Relaxed structures: P-3m1 HfS2(0001) on P212121 BaGeO3(001)

9 cells of HfS2(0001) on 4 of BaGeO3(001), with [1-210] along [210]; the film is strained by +4.7% and −2.6% in the plane and −0.3% along its normal. The learned potential PET-MAD placed the film on the substrate, for up to three pairs of terminations. DFT then relaxed up to 6 Å on each side of the interface, with the rest of the substrate held and the rest of the film rigid, and the same atoms of each slab alone.

The interface (24 Ba, 24 Ge, 36 Hf, 72 O and 72 S atoms), relaxed in r2SCAN+rVV10:
228
Lattice="9.1875 5.7 0 -9.1875 5.7 0 0 0 53.76" pbc="T T F"
O -8.109 5.239 6.785
O -3.515 5.239 6.785
O 1.078 5.239 6.785
O 5.672 5.239 6.785
Ba -1.291 1.008 7.188
Ba -5.884 6.708 7.188
Ba -1.291 6.708 7.188
Ba 3.303 6.708 7.188
O -3.519 2.298 7.716
O 1.075 2.298 7.716
O -3.519 7.998 7.716
O 1.075 7.998 7.716
Ge -3.809 3.985 7.9
Ge 0.785 3.985 7.9
Ge 5.378 3.985 7.9
Ge 0.784 9.685 7.9
O -5.606 4.011 8.239
O -1.013 4.011 8.239
O 3.581 4.011 8.239
O -1.013 9.711 8.239
O -3.312 4.425 9.6
O 1.282 4.425 9.6
O 5.875 4.425 9.6
O 1.281 10.125 9.6
Ge -6.128 4.561 9.868
Ge -1.535 4.561 9.868
Ge 3.059 4.561 9.868
Ge -1.535 10.261 9.868
O -5.834 6.267 9.952
O -1.24 6.267 9.952
O 3.354 6.267 9.952
O 7.947 6.267 9.952
Ba 0.997 1.796 10.673
Ba -3.597 7.497 10.673
Ba 0.997 7.497 10.673
Ba 5.591 7.497 10.673
O -1.189 3.496 11.172
O 3.405 3.496 11.172
O -1.189 9.196 11.172
O 3.405 9.196 11.172
O -8.018 6.344 13.046
O -3.424 6.344 13.046
O 1.17 6.344 13.046
O 5.763 6.344 13.046
Ba -5.634 4.665 13.523
Ba -1.04 4.665 13.523
Ba 3.554 4.665 13.523
Ba -1.04 10.365 13.523
O -3.398 3.449 14.177
O 1.196 3.449 14.177
O -3.398 9.149 14.177
O 1.196 9.149 14.177
Ge 1.488 1.754 14.326
Ge -3.106 7.454 14.326
Ge 1.488 7.454 14.326
Ge 6.081 7.454 14.326
O -1.322 1.648 14.644
O -5.915 7.348 14.644
O -1.322 7.348 14.644
O 3.272 7.348 14.644
O 0.975 1.202 15.968
O -3.618 6.902 15.968
O 0.975 6.902 15.968
O 5.569 6.902 15.968
Ge -0.809 1.097 16.286
Ge -5.403 6.797 16.286
Ge -0.809 6.797 16.286
Ge 3.784 6.797 16.286
O -5.695 5.101 16.434
O -1.101 5.101 16.434
O 3.493 5.101 16.434
O 8.086 5.101 16.434
Ba -3.337 3.885 17.089
Ba 1.257 3.885 17.089
Ba 5.851 3.885 17.089
Ba 1.257 9.585 17.089
O -1.127 2.206 17.565
O 3.466 2.206 17.565
O -1.127 7.906 17.565
O 3.466 7.906 17.565
O -8.109 5.047 19.443
O -3.513 5.054 19.429
O 1.097 5.053 19.438
O 5.679 5.075 19.429
Ba -1.309 1.046 19.94
Ba -5.911 6.732 19.922
Ba -1.31 6.733 19.924
Ba 3.278 6.752 19.94
O -3.543 2.272 20.643
O 1.053 2.267 20.644
O -3.553 7.986 20.602
O 1.032 7.965 20.646
Ge -3.849 3.973 20.725
Ge 0.76 3.971 20.734
Ge 5.34 3.988 20.719
Ge 0.735 9.667 20.739
O -5.629 4.08 21
O -1.022 4.09 20.998
O 3.565 4.123 21.013
O -1.039 9.81 21.022
O -3.32 4.548 22.345
O 1.276 4.522 22.368
O 5.857 4.529 22.356
O 1.264 10.207 22.373
Ge -6.127 4.571 22.682
Ge -1.522 4.578 22.678
Ge 3.073 4.567 22.709
Ge -1.542 10.267 22.713
O -5.846 6.267 22.793
O -1.226 6.269 22.809
O 3.352 6.257 22.902
O 7.948 6.252 22.896
Ba -3.599 7.487 23.346
Ba 1.006 1.815 23.424
Ba 0.993 7.512 23.432
Ba 5.594 7.543 23.421
O 3.374 3.315 23.828
O -1.233 3.364 23.837
O -1.251 9.021 23.843
O 3.387 9.071 23.844
S -3.558 4.303 26.541
S -0.47 6.22 26.545
S -0.469 2.382 26.58
S 2.58 4.306 26.587
S -6.607 6.216 26.554
S 5.644 6.197 26.578
S -3.549 8.118 26.596
S 2.586 8.093 26.584
S -0.481 10.012 26.569
Hf -1.469 4.303 27.946
Hf 1.595 2.417 28.017
Hf 4.632 4.309 28.012
Hf -4.532 6.193 27.991
Hf 1.598 6.196 28.006
Hf 7.741 6.191 28.007
Hf -1.454 8.123 27.997
Hf 4.653 8.116 28.004
Hf 1.584 10.005 27.978
S 0.62 0.5 29.43
S -2.449 2.417 29.398
S 3.674 2.393 29.425
S -5.525 4.311 29.412
S 0.577 4.309 29.416
S 6.726 4.305 29.419
S -2.447 6.196 29.387
S 3.674 6.215 29.429
S 0.605 8.108 29.421
S -0.335 2.41 32.418
S -3.397 4.31 32.418
S 2.728 4.31 32.418
S -6.46 6.21 32.418
S -0.335 6.21 32.418
S 5.79 6.21 32.418
S -3.397 8.11 32.418
S 2.728 8.11 32.418
S -0.335 10.01 32.418
Hf 1.736 2.411 33.838
Hf -1.326 4.311 33.838
Hf 4.799 4.311 33.838
Hf -4.389 6.212 33.838
Hf 1.736 6.212 33.838
Hf 7.861 6.212 33.838
Hf -1.326 8.111 33.838
Hf 4.799 8.111 33.838
Hf 1.736 10.011 33.838
S 0.75 0.511 35.258
S -2.312 2.411 35.258
S 3.813 2.411 35.258
S -5.375 4.311 35.258
S 0.75 4.311 35.258
S 6.875 4.311 35.258
S -2.312 6.211 35.258
S 3.813 6.211 35.258
S 0.75 8.111 35.258
S -0.335 2.41 38.284
S -3.397 4.31 38.284
S 2.728 4.31 38.284
S -6.46 6.21 38.284
S -0.335 6.21 38.284
S 5.79 6.21 38.284
S -3.397 8.11 38.284
S 2.728 8.11 38.284
S -0.335 10.01 38.284
Hf 1.736 2.411 39.704
Hf -1.326 4.311 39.704
Hf 4.799 4.311 39.704
Hf -4.389 6.212 39.704
Hf 1.736 6.212 39.704
Hf 7.861 6.212 39.704
Hf -1.326 8.111 39.704
Hf 4.799 8.111 39.704
Hf 1.736 10.011 39.704
S 0.75 0.511 41.124
S -2.312 2.411 41.124
S 3.813 2.411 41.124
S -5.375 4.311 41.124
S 0.75 4.311 41.124
S 6.875 4.311 41.124
S -2.312 6.211 41.124
S 3.813 6.211 41.124
S 0.75 8.111 41.124
S -0.203 2.405 44.134
S -3.265 4.305 44.134
S 2.86 4.305 44.134
S -6.327 6.205 44.134
S -0.202 6.205 44.134
S 5.923 6.205 44.134
S -3.265 8.105 44.134
S 2.86 8.105 44.134
S -0.203 10.005 44.134
Hf 1.87 2.401 45.552
Hf -1.192 4.301 45.552
Hf 4.933 4.301 45.552
Hf -4.255 6.201 45.552
Hf 1.87 6.201 45.552
Hf 7.995 6.201 45.552
Hf -1.192 8.101 45.552
Hf 4.933 8.101 45.552
Hf 1.87 10.001 45.552
S -2.179 2.407 46.971
S -5.241 4.307 46.971
S 0.884 4.307 46.971
S -8.304 6.207 46.971
S -2.179 6.207 46.971
S 3.946 6.207 46.971
S -5.241 8.107 46.971
S 0.884 8.107 46.971
S -2.179 10.007 46.971

The strained slab of P-3m1 HfS2(0001) alone (36 Hf and 72 S atoms), relaxed in r2SCAN+rVV10:
108
Lattice="9.1875 5.7 0 -9.1875 5.7 0 0 0 33.6" pbc="T T F"
S -0.495 2.413 6.606
S -3.556 4.313 6.606
S 2.569 4.313 6.605
S -6.618 6.212 6.606
S -0.494 6.212 6.606
S 5.631 6.213 6.606
S -3.557 8.112 6.605
S 2.568 8.113 6.606
S -0.494 10.013 6.606
Hf 1.585 2.411 8.022
Hf -1.476 4.311 8.027
Hf 4.647 4.309 8.026
Hf -4.541 6.208 8.028
Hf 1.586 6.211 8.026
Hf 7.71 6.21 8.027
Hf -1.479 8.11 8.023
Hf 4.649 8.11 8.024
Hf 1.585 10.009 8.026
S 0.596 0.514 9.442
S -2.467 2.414 9.443
S 3.657 2.414 9.442
S -5.529 4.314 9.443
S 0.596 4.314 9.442
S 6.721 4.313 9.442
S -2.466 6.214 9.443
S 3.659 6.215 9.442
S 0.595 8.114 9.442
S -0.338 2.419 12.442
S -3.401 4.319 12.442
S 2.724 4.319 12.442
S -6.463 6.219 12.442
S -0.338 6.219 12.442
S 5.787 6.219 12.442
S -3.401 8.119 12.442
S 2.724 8.119 12.442
S -0.338 10.019 12.442
Hf 1.733 2.42 13.862
Hf -1.329 4.321 13.862
Hf 4.795 4.321 13.862
Hf -4.392 6.221 13.862
Hf 1.733 6.221 13.862
Hf 7.858 6.221 13.862
Hf -1.329 8.12 13.862
Hf 4.796 8.12 13.862
Hf 1.733 10.021 13.862
S 0.747 0.52 15.282
S -2.315 2.42 15.282
S 3.81 2.42 15.282
S -5.378 4.32 15.282
S 0.747 4.32 15.282
S 6.872 4.32 15.282
S -2.315 6.22 15.282
S 3.81 6.22 15.282
S 0.747 8.12 15.282
S -0.338 2.419 18.308
S -3.401 4.319 18.308
S 2.724 4.319 18.308
S -6.463 6.219 18.308
S -0.338 6.219 18.308
S 5.787 6.219 18.308
S -3.401 8.119 18.308
S 2.724 8.119 18.308
S -0.338 10.019 18.308
Hf 1.733 2.42 19.728
Hf -1.329 4.321 19.728
Hf 4.795 4.321 19.728
Hf -4.392 6.221 19.728
Hf 1.733 6.221 19.728
Hf 7.858 6.221 19.728
Hf -1.329 8.12 19.728
Hf 4.796 8.12 19.728
Hf 1.733 10.021 19.728
S 0.747 0.52 21.148
S -2.315 2.42 21.148
S 3.81 2.42 21.148
S -5.378 4.32 21.148
S 0.747 4.32 21.148
S 6.872 4.32 21.148
S -2.315 6.22 21.148
S 3.81 6.22 21.148
S 0.747 8.12 21.148
S -0.206 2.414 24.158
S -3.268 4.314 24.158
S 2.857 4.314 24.158
S -6.331 6.214 24.158
S -0.206 6.214 24.158
S 5.919 6.214 24.158
S -3.268 8.114 24.158
S 2.857 8.114 24.158
S -0.206 10.014 24.158
Hf 1.867 2.41 25.575
Hf -1.195 4.31 25.575
Hf 4.93 4.31 25.575
Hf -4.258 6.21 25.575
Hf 1.867 6.21 25.575
Hf 7.992 6.21 25.575
Hf -1.195 8.11 25.575
Hf 4.93 8.11 25.575
Hf 1.867 10.01 25.575
S -2.182 2.416 26.995
S -5.245 4.316 26.995
S 0.88 4.316 26.995
S -8.307 6.216 26.995
S -2.182 6.216 26.995
S 3.943 6.216 26.995
S -5.245 8.116 26.995
S 0.88 8.116 26.995
S -2.182 10.016 26.995
